Relaxed surfaces of GeInCu6 (P4/mmm)

Miller indices refer to the conventional cell with roughly a = 3.8 Å, c = 7.5 Å. A slab's termination, or an adsorbate's site, needn't be the most stable one. Unless it was free, the lattice is the bulk crystal's, which may come from another functional.

A (112) slab (30 Cu, 5 Ge and 5 In atoms), relaxed in r2SCAN:
40
Lattice="5.3077 0 0 0 9.1286 0 0 0 23.0946" pbc="T T F"
In 0 3.022 6.874
Ge 2.654 7.594 7.101
Cu 1.283 0.609 7.269
Cu 4.025 0.609 7.269
Cu 2.654 3.171 7.341
Cu 1.372 5.37 7.331
Cu 3.936 5.37 7.331
Cu 0 7.567 7.303
Ge 0 6.022 9.344
Cu 0 1.542 9.37
In 2.654 1.477 9.364
Cu 2.654 6.032 9.423
Cu 1.356 8.212 9.374
Cu 3.951 8.212 9.374
Cu 1.298 3.822 9.458
Cu 4.01 3.822 9.458
Cu 0 4.499 11.547
Ge 2.654 4.499 11.547
Cu 1.322 6.699 11.504
Cu 3.986 6.699 11.504
In 0 9.064 11.547
Cu 2.654 9.064 11.547
Cu 1.322 2.299 11.59
Cu 3.986 2.299 11.59
Cu 1.298 5.177 13.637
Cu 4.01 5.177 13.637
Cu 1.356 0.787 13.72
Cu 3.951 0.787 13.72
Cu 2.654 2.967 13.671
Cu 0 7.456 13.724
In 2.654 7.521 13.731
Ge 0 2.977 13.751
Cu 0 1.432 15.792
Cu 1.372 3.629 15.764
Cu 3.936 3.629 15.764
Cu 2.654 5.827 15.754
Cu 1.283 8.39 15.826
Cu 4.025 8.39 15.826
Ge 2.654 1.405 15.994
In 0 5.977 16.22

A (113) slab (72 Cu, 12 Ge and 12 In atoms), relaxed in r2SCAN with the first 36 atoms held:
96
Lattice="5.3077 0 0 0 21.7758 0 0 0 25.2016" pbc="T T F"
In 0 7.599 10.791
Cu 2.654 7.599 10.791
Cu 0 18.487 10.791
In 2.654 18.487 10.791
Cu 1.327 9.905 11.317
Cu 3.981 9.905 11.317
Cu 1.327 20.793 11.317
Cu 3.981 20.793 11.317
Ge 0 1.185 11.696
Cu 2.654 1.185 11.696
Cu 0 12.073 11.696
Ge 2.654 12.073 11.696
Cu 1.327 3.352 12.074
Cu 3.981 3.352 12.074
Cu 1.327 14.24 12.074
Cu 3.981 14.24 12.074
Cu 0 5.659 12.601
In 2.654 5.659 12.601
In 0 16.546 12.601
Cu 2.654 16.546 12.601
Cu 1.327 7.965 13.128
Cu 3.981 7.965 13.128
Cu 1.327 18.852 13.128
Cu 3.981 18.852 13.128
Ge 0 10.132 13.506
Cu 2.654 10.132 13.506
Cu 0 21.02 13.506
Ge 2.654 21.02 13.506
Cu 1.327 1.412 13.884
Cu 3.981 1.412 13.884
Cu 1.327 12.3 13.884
Cu 3.981 12.3 13.884
In 0 3.718 14.411
Cu 2.654 3.718 14.411
Cu 0 14.606 14.411
In 2.654 14.606 14.411
In 2.654 1.4 7.094
Cu 0 1.539 7.64
Ge 2.654 16.403 7.835
Cu 1.284 3.649 7.868
Cu 4.024 3.649 7.868
Ge 0 5.719 7.899
Cu 1.388 14.333 7.979
Cu 3.92 14.333 7.979
Cu 0 16.361 8.107
Cu 2.654 5.655 8.209
In 0 20.629 8.429
Cu 1.331 7.656 8.527
Cu 3.976 7.656 8.527
Cu 1.321 18.367 8.512
Cu 3.987 18.367 8.512
In 2.654 9.889 8.558
Cu 2.654 20.555 9.063
Cu 0 9.799 9.15
Cu 1.298 11.938 9.464
Cu 4.01 11.938 9.464
Cu 1.37 0.888 9.569
Cu 3.938 0.888 9.569
Cu 0 3.028 9.917
Ge 2.654 3.113 9.863
Ge 0 14.023 9.899
Cu 2.654 13.998 10.017
Cu 1.356 16.184 10.24
Cu 3.952 16.184 10.24
Cu 1.271 5.242 10.267
Cu 4.037 5.242 10.267
Cu 1.383 16.963 14.935
Cu 3.925 16.963 14.935
Cu 1.298 6.021 14.962
Cu 4.01 6.021 14.962
Cu 0 8.207 15.184
Ge 2.654 8.182 15.302
Ge 0 19.092 15.339
Cu 2.654 19.177 15.285
Cu 1.284 21.317 15.632
Cu 4.024 21.317 15.632
Cu 1.356 10.267 15.738
Cu 3.951 10.267 15.738
Cu 0 1.65 16.139
Cu 2.654 12.406 16.051
In 0 12.316 16.643
Cu 1.333 3.838 16.689
Cu 3.975 3.838 16.689
Cu 1.322 14.549 16.675
Cu 3.985 14.549 16.675
In 2.654 1.576 16.773
Cu 0 16.55 16.993
Cu 2.654 5.844 17.094
Cu 1.266 7.872 17.223
Cu 4.042 7.872 17.223
Ge 2.654 16.486 17.302
Cu 1.37 18.556 17.334
Cu 3.938 18.556 17.334
Ge 0 5.802 17.367
Cu 2.654 20.666 17.562
In 0 20.805 18.108

A (001) slab (12 Cu, 2 Ge and 2 In atoms), relaxed in r2SCAN with the first 8 atoms held:
16
Lattice="3.7531 0 0 0 3.7531 0 0 0 27.2356" pbc="T T F"
Cu 1.877 0 10.68
Cu 0 1.877 10.68
In 0 0 12.639
Cu 1.877 1.877 12.639
Cu 1.877 0 14.597
Cu 0 1.877 14.597
Ge 0 0 16.352
Cu 1.877 1.877 16.352
Cu 1.877 0 7.308
Cu 0 1.877 7.308
Ge 0 0 8.922
Cu 1.877 1.877 8.966
Cu 1.877 0 18.088
Cu 0 1.877 18.088
Cu 1.877 1.877 19.753
In 0 0 20.288

A (111) slab (60 Cu, 10 Ge and 10 In atoms), relaxed in r2SCAN:
80
Lattice="5.3077 0 0 0 15.7736 0 0 0 26.8355" pbc="T T F"
Ge 2.654 14.749 7.255
Cu 0 14.794 7.359
In 2.654 2.393 7.898
In 0 10.401 8.045
Cu 1.359 12.715 7.966
Cu 3.948 12.715 7.966
Cu 1.263 4.625 8.073
Cu 4.045 4.625 8.073
Cu 0 2.503 8.374
Cu 2.654 10.607 8.498
Cu 1.367 0.321 9.018
Cu 3.94 0.321 9.018
Cu 1.287 8.276 9.045
Cu 4.021 8.276 9.045
Ge 2.654 6.23 9.334
Cu 0 6.149 9.6
Ge 0 13.985 9.722
Cu 2.654 13.985 9.774
Cu 1.364 3.991 10.399
Cu 3.944 3.991 10.399
Cu 1.287 11.861 10.389
Cu 4.021 11.861 10.389
Cu 2.654 1.757 10.833
In 0 1.705 10.877
Cu 0 9.63 10.884
In 2.654 9.598 10.92
Cu 1.341 7.293 11.474
Cu 3.967 7.293 11.474
Cu 1.313 15.199 11.562
Cu 3.995 15.199 11.562
Ge 0 5.239 12.128
Cu 2.654 5.241 12.137
Cu 0 13.083 12.25
Ge 2.654 13.093 12.194
Cu 1.334 3.101 12.799
Cu 3.973 3.101 12.799
Cu 1.329 10.979 12.849
Cu 3.979 10.979 12.849
Cu 0 0.818 13.418
In 2.654 0.818 13.418
In 0 8.705 13.418
Cu 2.654 8.705 13.418
Cu 1.329 6.43 13.987
Cu 3.979 6.43 13.987
Cu 1.334 14.309 14.037
Cu 3.973 14.309 14.037
Cu 0 4.326 14.586
Ge 2.654 4.316 14.642
Ge 0 12.17 14.707
Cu 2.654 12.168 14.698
Cu 1.313 2.21 15.274
Cu 3.995 2.21 15.274
Cu 1.341 10.117 15.361
Cu 3.967 10.117 15.361
In 2.654 7.811 15.915
Cu 0 7.779 15.951
In 0 15.704 15.959
Cu 2.654 15.653 16.003
Cu 1.287 5.548 16.447
Cu 4.021 5.548 16.447
Cu 1.364 13.419 16.437
Cu 3.944 13.419 16.437
Ge 0 3.424 17.114
Cu 2.654 3.425 17.062
Cu 0 11.26 17.236
Ge 2.654 11.179 17.502
Cu 1.367 1.315 17.817
Cu 3.94 1.315 17.817
Cu 1.287 9.133 17.79
Cu 4.021 9.133 17.79
Cu 2.654 6.803 18.337
Cu 0 14.906 18.462
In 0 7.008 18.79
Cu 1.263 12.784 18.762
Cu 4.045 12.784 18.762
Cu 1.359 4.694 18.869
Cu 3.948 4.694 18.869
In 2.654 15.016 18.937
Cu 0 2.615 19.476
Ge 2.654 2.66 19.58
